Relaxed surfaces of ScLiC2N4 (Pbcn)

Miller indices refer to the conventional cell with roughly a = 9.7 Å, b = 6.7 Å, c = 5.6 Å. A slab's termination, or an adsorbate's site, needn't be the most stable one. Unless it was free, the lattice is the bulk crystal's, which may come from another functional.

A (001) slab (16 C, 8 Li, 32 N and 8 Sc atoms), relaxed in r2SCAN+rVV10:
64
Lattice="6.591 0 0 0 9.6012 0 0 0 25.495" pbc="T T F"
N 4.134 5.721 7.492
C 4.204 6.944 7.548
C 0.908 7.458 7.548
N 0.838 8.681 7.492
N 0.978 6.241 7.655
N 4.274 8.16 7.655
Li 5.958 5.082 8.32
Li 2.662 9.32 8.32
Sc 2.415 4.963 8.447
Sc 5.711 9.439 8.447
N 4.091 1.223 8.793
N 0.796 3.578 8.793
C 0.672 2.429 9.162
C 3.968 2.372 9.162
N 0.531 1.258 9.517
N 3.826 3.543 9.517
N 2.543 5.957 10.346
N 5.839 8.444 10.346
N 5.73 6 10.449
C 2.483 7.195 10.396
C 5.779 7.207 10.396
N 2.435 8.402 10.449
Sc 0.856 0.065 11.269
Sc 4.151 4.736 11.269
Li 0.761 4.901 11.464
Li 4.056 9.501 11.464
N 2.458 1.233 12.158
N 5.753 3.567 12.158
C 2.486 2.444 12.254
C 5.782 2.357 12.254
N 5.821 1.129 12.355
N 2.526 3.672 12.355
N 4.065 5.929 13.14
N 0.77 8.472 13.14
C 0.809 7.244 13.241
C 4.105 7.157 13.241
N 0.838 6.034 13.337
N 4.133 8.368 13.337
Li 2.535 0.1 14.031
Li 5.83 4.7 14.031
Sc 2.44 4.865 14.226
Sc 5.735 9.536 14.226
N 4.156 1.2 15.046
N 0.861 3.601 15.046
N 0.752 1.157 15.149
C 0.812 2.394 15.099
C 4.108 2.406 15.099
N 4.048 3.644 15.149
N 2.765 6.058 15.978
N 6.06 8.344 15.978
C 2.623 7.229 16.333
C 5.919 7.172 16.333
N 5.795 6.023 16.702
N 2.5 8.379 16.702
Sc 0.88 0.162 17.048
Sc 4.176 4.638 17.048
Li 3.929 0.281 17.175
Li 0.633 4.52 17.175
N 2.317 1.441 17.84
N 5.613 3.36 17.84
C 5.683 2.143 17.947
C 2.387 2.657 17.947
N 5.752 0.92 18.003
N 2.457 3.88 18.003

A (021) slab (32 C, 16 Li, 64 N and 16 Sc atoms), relaxed in r2SCAN+rVV10:
128
Lattice="9.6012 0 0 0 13.1993 0 0 0 25.4885" pbc="T T F"
N 1.258 0.714 7.498
C 2.481 0.796 7.504
N 3.543 7.314 7.498
C 2.32 7.396 7.504
N 3.701 0.878 7.557
N 1.072 4.084 7.554
C 2.264 4.084 7.598
N 1.1 7.478 7.557
C 2.536 10.683 7.598
N 3.728 10.684 7.554
N 3.524 4.087 7.694
N 1.277 10.687 7.694
Li 0.281 2.403 8.355
Li 0.192 5.72 8.427
Sc 4.586 5.76 8.401
Li 4.52 9.003 8.355
Li 4.609 12.319 8.427
Sc 0.215 12.359 8.401
Sc 4.641 2.468 8.511
Sc 0.159 9.068 8.511
N 6.056 4.155 8.679
N 8.346 10.755 8.679
C 7.216 4.208 9.102
C 7.186 10.807 9.102
N 8.507 0.699 9.333
C 7.281 0.889 9.346
N 5.895 7.299 9.333
C 7.121 7.488 9.346
N 6.086 1.073 9.364
N 8.316 7.672 9.364
N 8.357 4.267 9.494
N 6.045 10.867 9.494
N 3.647 5.824 10.333
N 1.153 12.423 10.333
C 2.415 2.493 10.434
N 3.63 2.505 10.391
N 1.203 5.757 10.432
C 2.408 5.786 10.385
N 1.171 9.104 10.391
C 2.386 9.092 10.434
C 2.392 12.386 10.385
N 3.597 12.357 10.432
N 1.184 2.479 10.484
N 3.617 9.079 10.484
Li 4.863 0.885 11.237
Sc 9.563 4.166 11.236
Li 9.538 7.484 11.237
Sc 4.839 10.766 11.236
Sc 9.564 0.806 11.292
Sc 4.838 7.406 11.292
Li 4.705 4.111 11.528
Li 0.096 10.711 11.528
N 8.392 2.47 12.058
N 6.009 9.07 12.058
C 7.169 2.512 12.224
N 6.025 5.816 12.168
C 7.236 5.768 12.248
C 7.233 9.112 12.224
C 7.166 12.368 12.248
N 8.376 12.416 12.168
N 8.464 5.715 12.335
N 5.938 12.315 12.335
N 5.969 2.553 12.382
N 8.433 9.152 12.382
N 1.168 0.756 13.107
N 3.632 7.355 13.107
C 2.365 4.14 13.241
N 1.137 4.193 13.154
C 2.435 10.739 13.241
N 3.663 10.792 13.154
C 2.369 0.796 13.264
N 3.576 4.092 13.321
C 2.432 7.396 13.264
N 1.225 10.692 13.321
N 3.592 0.838 13.43
N 1.209 7.438 13.43
Li 4.896 5.797 13.96
Li 9.505 12.397 13.96
Sc 4.764 2.502 14.196
Sc 0.037 9.102 14.196
Li 0.063 2.424 14.252
Sc 0.039 5.742 14.253
Li 4.738 9.023 14.252
Sc 4.762 12.341 14.253
N 5.984 0.829 15.004
N 8.417 7.429 15.004
C 7.215 0.816 15.054
N 8.43 0.804 15.097
C 7.193 4.122 15.104
N 8.398 4.151 15.056
N 5.971 7.403 15.097
C 7.186 7.415 15.054
C 7.209 10.721 15.104
N 6.004 10.751 15.056
N 5.954 4.084 15.156
N 8.448 10.684 15.156
N 1.244 5.641 15.994
N 3.557 12.241 15.994
N 1.286 2.236 16.124
C 2.48 2.42 16.142
N 3.515 8.835 16.124
C 2.32 9.019 16.142
N 3.706 2.609 16.155
N 1.094 9.209 16.155
C 2.385 5.7 16.387
C 2.415 12.3 16.387
N 3.545 5.753 16.81
N 1.255 12.352 16.81
Sc 9.442 0.84 16.977
Sc 4.96 7.44 16.977
Li 5.081 0.905 17.134
Sc 5.016 4.148 17.088
Li 9.409 4.189 17.062
Li 9.32 7.505 17.134
Sc 9.386 10.748 17.088
Li 4.993 10.788 17.062
N 6.078 5.821 17.795
N 8.324 12.421 17.795
N 8.502 2.431 17.931
C 7.337 5.824 17.89
N 8.529 5.824 17.935
N 5.9 9.03 17.931
N 5.873 12.424 17.935
C 7.065 12.424 17.89
C 7.281 2.512 17.985
N 6.058 2.594 17.99
C 7.121 9.112 17.985
N 8.343 9.194 17.99

A (010) slab (16 C, 8 Li, 32 N and 8 Sc atoms), relaxed in r2SCAN+rVV10:
64
Lattice="5.7179 0 0 0 9.6012 0 0 0 26.6331" pbc="T T F"
N 2.781 3.467 7.024
N 0.077 6.134 7.024
C 2.989 2.302 7.325
C 5.588 7.299 7.325
N 3.182 1.132 7.629
N 5.395 8.47 7.629
Sc 1.429 4.801 7.733
Li 1.429 0 7.804
Sc 4.288 0 8.987
N 0.352 3.655 9.125
N 2.507 5.947 9.125
C 0.391 2.439 9.208
C 2.468 7.162 9.208
N 0.415 1.215 9.304
N 2.444 8.386 9.304
Li 4.288 4.801 9.41
N 3.285 1.137 10.748
N 5.291 8.465 10.748
C 3.328 2.364 10.821
C 5.249 7.237 10.821
Sc 1.429 0 10.91
N 3.372 3.579 10.893
Li 1.429 4.801 10.904
N 5.205 6.022 10.893
Sc 4.288 4.801 12.431
Li 4.288 0 12.496
N 0.551 1.21 12.464
C 0.49 2.417 12.516
C 2.369 7.184 12.516
N 2.308 8.391 12.464
N 0.428 3.651 12.577
N 2.431 5.95 12.577
Li 1.429 0 14.137
C 3.349 2.417 14.117
N 3.287 3.651 14.056
N 5.29 5.95 14.056
C 5.228 7.184 14.117
N 3.41 1.21 14.17
Sc 1.429 4.801 14.202
N 5.167 8.391 14.17
Sc 4.288 0 15.723
N 0.513 3.579 15.74
Li 4.288 4.801 15.73
N 2.346 6.022 15.74
C 0.469 2.364 15.812
C 2.39 7.237 15.812
N 0.426 1.137 15.885
N 2.433 8.465 15.885
Li 1.429 4.801 17.223
N 3.274 1.215 17.329
N 5.303 8.386 17.329
C 3.25 2.439 17.425
C 5.327 7.162 17.425
N 3.211 3.655 17.508
N 5.366 5.947 17.508
Sc 1.429 0 17.646
Li 4.288 0 18.829
Sc 4.288 4.801 18.9
N 0.323 1.132 19.004
N 2.536 8.47 19.004
C 0.13 2.302 19.308
C 2.729 7.299 19.308
N 5.64 3.467 19.609
N 2.936 6.134 19.609

A (011) slab (24 C, 12 Li, 48 N and 12 Sc atoms), relaxed in r2SCAN+rVV10:
96
Lattice="8.7256 0 0 0 9.6012 0 0 0 27.5526" pbc="T T F"
N 7.833 1.456 6.957
C 7.489 2.585 7.263
N 1.518 8.174 7.344
N 7.177 3.727 7.587
C 1.7 7.052 7.791
Sc 0.242 0.044 7.873
Li 0.107 4.842 8.197
N 1.856 5.922 8.232
N 4.117 1.126 8.618
C 4.111 2.321 8.636
N 4.105 3.579 8.692
Sc 5.923 4.609 8.984
Li 5.715 0.059 9.128
N 7.508 6.137 9.25
C 7.601 7.337 9.217
N 7.69 8.581 9.194
N 0.906 1.091 9.592
C 0.909 2.336 9.625
N 0.909 3.538 9.673
Sc 2.722 4.801 9.76
Li 2.949 0.143 10.028
N 4.545 6.004 9.994
C 4.592 7.208 10.229
N 4.636 8.401 10.454
N 6.578 1.187 10.84
C 6.551 2.417 10.796
N 6.533 3.631 10.761
Sc 8.441 9.587 11.117
Li 8.354 4.802 11.161
N 1.613 5.92 11.401
C 1.522 7.149 11.39
N 1.439 8.36 11.387
N 3.312 3.66 11.722
N 3.494 1.222 11.827
C 3.409 2.434 11.774
Sc 5.236 9.6 12.138
Li 5.329 4.764 12.261
N 7.112 8.426 12.373
C 7.125 7.197 12.508
N 7.134 5.994 12.637
N 0.325 1.199 12.781
C 0.323 2.406 12.893
N 0.324 3.634 13.01
Li 2.142 0.001 13.151
Sc 2.21 4.799 13.189
N 3.982 6.009 13.541
C 4.052 7.217 13.575
N 4.126 8.449 13.614
N 5.831 1.152 13.938
C 5.906 2.384 13.977
N 5.975 3.593 14.012
Sc 7.747 4.802 14.364
Li 7.815 9.6 14.402
N 0.908 5.967 14.542
C 0.909 7.195 14.66
N 0.907 8.403 14.772
N 2.823 3.607 14.916
C 2.832 2.404 15.044
N 2.845 1.175 15.179
Li 4.628 4.837 15.292
Sc 4.722 0.002 15.415
N 6.463 8.379 15.725
N 6.645 5.941 15.831
C 6.549 7.168 15.778
N 8.518 1.241 16.166
C 8.435 2.452 16.163
N 8.345 3.681 16.152
Sc 1.516 0.014 16.435
Li 1.603 4.799 16.392
N 3.379 8.414 16.713
N 3.424 5.97 16.792
C 3.406 7.184 16.757
N 5.321 1.201 17.098
C 5.365 2.393 17.323
Li 7.008 9.458 17.525
N 5.412 3.598 17.559
Sc 7.235 4.8 17.792
N 0.323 6.063 17.88
C 0.322 7.265 17.928
N 0.326 8.51 17.96
C 2.356 2.264 18.335
N 2.449 3.464 18.303
N 2.267 1.02 18.358
Li 4.242 9.543 18.425
Sc 4.034 4.992 18.569
N 5.853 6.022 18.861
C 5.846 7.28 18.917
N 5.84 8.475 18.935
N 8.101 3.679 19.321
Li 1.125 4.76 19.356
Sc 0.99 9.558 19.68
C 8.257 2.549 19.762
N 2.78 5.874 19.966
N 8.439 1.427 20.208
C 2.468 7.016 20.289
N 2.124 8.145 20.595
